Relaxed structures: Fm-3m YB12(100) on Fd-3m Si(100)

1 cell of YB12(100) on 2 of Si(100), with [01-1] along [001]; the film is strained by +2.6% and +2.6% in the plane and −1.2% along its normal. The learned potential PET-MAD placed the film on the substrate, for up to three pairs of terminations. DFT then relaxed up to 6 Å on each side of the interface, with the rest of the substrate held and the rest of the film rigid, and the same atoms of each slab alone.

The interface (36 B, 4 H, 34 Si and 3 Y atoms), relaxed in r2SCAN+rVV10:
77
Lattice="3.8403 3.8403 0 -3.8403 3.8403 0 0 0 48" pbc="T T F"
H -1.917 5.5 7.047
H 1.923 5.5 7.047
H -1.926 3.691 8.197
H 1.915 3.691 8.197
Si -1.92 2.223 8.421
Si 1.92 2.223 8.421
Si -0.001 1.895 9.712
Si -0.001 5.736 9.712
Si 0 3.818 11.068
Si 0 7.658 11.068
Si -1.921 3.842 12.424
Si 1.92 3.842 12.424
Si -1.92 1.92 13.779
Si 1.92 1.92 13.779
Si 0 1.92 15.137
Si 0 5.76 15.137
Si 0 0 16.494
Si 0 3.84 16.494
Si -1.92 3.84 17.852
Si 1.92 3.84 17.852
Si -1.92 1.92 19.21
Si 1.92 1.92 19.21
Si 0 1.92 20.568
Si 0 5.76 20.568
Si 0 0 21.925
Si 0 3.84 21.925
Si -1.92 3.84 23.283
Si 1.92 3.84 23.283
Si -1.92 1.92 24.641
Si 1.92 1.92 24.641
Si 0 1.954 26
Si 0 5.693 25.997
Si -0.001 7.66 27.24
Si -0.001 3.824 27.467
Si -2.052 3.834 28.703
Si 2.049 3.834 28.703
Si -1.832 5.742 30.113
Si 1.827 5.742 30.113
B -0.003 5.12 31.121
B -0.003 1.967 31.214
B -0.888 3.468 31.427
B 0.88 3.469 31.428
B -0.004 0.635 32.305
B -0.004 6.341 32.381
B -2.36 3.518 32.543
B 2.353 3.518 32.547
B -2.559 4.834 33.724
B 2.553 4.836 33.724
B -1.329 6.061 33.732
B 1.323 6.063 33.732
Y -0.003 3.544 33.854
B -0.003 6.048 34.945
B -0.003 0.998 34.963
B -2.569 3.527 34.991
B 2.561 3.527 34.99
B -0.004 2.236 36.193
B -1.294 3.529 36.194
B 1.289 3.53 36.198
B -0.004 4.825 36.199
B -1.312 2.22 37.422
B 1.306 2.219 37.422
B -1.314 4.839 37.423
B 1.306 4.841 37.425
Y -0.003 7.37 37.462
B -0.005 2.239 38.648
B -1.299 3.53 38.648
B 1.289 3.53 38.648
B -0.005 4.82 38.65
B -0.003 1.019 39.915
B -2.517 3.532 39.918
B 2.509 3.534 39.919
B -0.002 6.034 39.922
Y -0.007 3.527 40.987
B -2.506 4.874 40.985
B 2.498 4.882 40.98
B -1.357 6.019 40.969
B 1.35 6.025 40.972

The strained slab of Fm-3m YB12(100) alone (36 B and 3 Y atoms), relaxed in r2SCAN+rVV10:
39
Lattice="3.8403 3.8403 0 -3.8403 3.8403 0 0 0 23.04" pbc="T T F"
B -0.007 2.647 6.756
B -1.421 3.496 6.783
B 1.408 3.496 6.783
B -0.006 4.346 6.758
B -2.863 3.497 7.578
B 2.85 3.497 7.578
B -0.007 1.133 7.765
B -0.007 5.86 7.767
B -2.551 4.791 8.983
B 2.537 4.791 8.983
B -1.304 6.045 8.984
B 1.29 6.044 8.984
Y -0.006 3.498 9.221
B -2.529 3.497 10.236
B 2.515 3.498 10.237
B -0.007 0.92 10.275
B -0.007 6.074 10.276
B -0.007 2.203 11.484
B -1.297 3.497 11.485
B 1.286 3.498 11.489
B -0.007 4.792 11.49
B -1.316 2.187 12.713
B 1.302 2.186 12.713
B -1.317 4.806 12.714
B 1.303 4.808 12.716
Y -0.006 7.337 12.753
B -0.008 2.206 13.939
B -1.302 3.497 13.939
B 1.286 3.497 13.939
B -0.008 4.788 13.942
B -0.006 0.986 15.206
B -2.521 3.5 15.209
B 2.506 3.501 15.211
B -0.005 6.001 15.213
Y -0.011 3.494 16.279
B -2.509 4.841 16.276
B 2.494 4.849 16.272
B -1.36 5.986 16.261
B 1.347 5.992 16.264

The interface (36 B, 4 H, 34 Si and 3 Y atoms), relaxed in r2SCAN+rVV10:
77
Lattice="3.8403 3.8403 0 -3.8403 3.8403 0 0 0 48" pbc="T T F"
H -1.917 5.5 6.728
H 1.923 5.5 6.728
H -1.926 3.691 7.878
H 1.915 3.691 7.878
Si -1.92 2.223 8.102
Si 1.92 2.223 8.102
Si -0.001 1.895 9.393
Si -0.001 5.736 9.393
Si 0 3.818 10.75
Si 0 7.658 10.75
Si -1.921 3.842 12.106
Si 1.92 3.842 12.106
Si -1.92 1.92 13.46
Si 1.92 1.92 13.46
Si 0 1.92 14.818
Si 0 5.76 14.818
Si 0 0 16.176
Si 0 3.84 16.176
Si -1.92 3.84 17.534
Si 1.92 3.84 17.534
Si -1.92 1.92 18.891
Si 1.92 1.92 18.891
Si 0 1.92 20.249
Si 0 5.76 20.249
Si 0 0 21.607
Si 0 3.84 21.607
Si -1.92 3.84 22.965
Si 1.92 3.84 22.965
Si -1.92 1.92 24.322
Si 1.92 1.92 24.322
Si 0 5.756 25.625
Si 0 1.906 25.725
Si -0.001 3.9 27.017
Si -0.001 7.594 27.045
Si -1.9 3.777 28.406
Si 1.898 3.777 28.406
Si -1.208 1.854 29.619
Si 1.203 1.854 29.619
B -1.37 2.152 31.627
B 1.36 2.152 31.628
Y -0.005 4.707 31.774
B -2.438 3.309 32.034
B 2.428 3.309 32.035
B -0.005 2.186 32.834
B -2.488 4.758 32.892
B 2.478 4.758 32.892
B -0.005 7.281 32.921
B -0.005 3.413 34.107
B -1.272 4.736 34.147
B 1.263 4.737 34.148
B -0.005 6.044 34.153
Y -0.004 0.919 35.359
B -1.29 3.422 35.372
B 1.28 3.42 35.371
B -1.305 6.055 35.381
B 1.295 6.057 35.381
B -0.003 3.447 36.624
B -1.299 4.738 36.621
B 1.29 4.74 36.618
B -0.006 6.03 36.616
B -0.003 2.167 37.849
B 2.53 4.74 37.85
B -0.004 7.308 37.847
B -2.535 4.739 37.854
Y -0.005 4.737 38.895
B -1.323 2.181 39.111
B 1.315 2.187 39.11
B -2.526 3.452 39.109
B 2.518 3.456 39.109
B -0.006 2.373 40.296
B -0.004 7.101 40.291
B -2.874 4.739 40.535
B 2.87 4.737 40.54
B -0.006 3.886 41.3
B -1.437 4.735 41.346
B 1.432 4.732 41.346
B -0.001 5.592 41.292

The strained slab of Fm-3m YB12(100) alone (36 B and 3 Y atoms), relaxed in r2SCAN+rVV10:
39
Lattice="3.8403 3.8403 0 -3.8403 3.8403 0 0 0 23.04" pbc="T T F"
B -0.98 2.216 6.667
B 0.968 2.216 6.667
Y -0.006 4.666 6.771
B -2.307 3.264 6.933
B 2.295 3.264 6.933
B -0.006 7.087 7.734
B -2.505 4.713 7.827
B 2.493 4.713 7.828
B -0.006 2.08 8.078
B -1.281 4.682 9.116
B 1.27 4.682 9.117
B -0.006 5.964 9.082
B -0.006 3.358 9.225
Y -0.005 0.847 10.386
B -1.348 3.41 10.387
B 1.337 3.408 10.386
B -1.28 6.008 10.358
B 1.268 6.011 10.358
B -0.004 3.41 11.624
B -1.3 4.7 11.62
B 1.289 4.702 11.617
B -0.007 5.993 11.616
B -0.004 2.13 12.849
B 2.529 4.702 12.849
B -0.005 7.271 12.846
B -2.536 4.701 12.854
Y -0.006 4.7 13.894
B -1.324 2.143 14.111
B 1.314 2.149 14.11
B -2.527 3.415 14.108
B 2.517 3.418 14.109
B -0.007 2.335 15.296
B -0.005 7.063 15.291
B -2.876 4.701 15.534
B 2.87 4.7 15.539
B -0.007 3.849 16.3
B -1.438 4.698 16.345
B 1.431 4.695 16.346
B -0.002 5.554 16.291
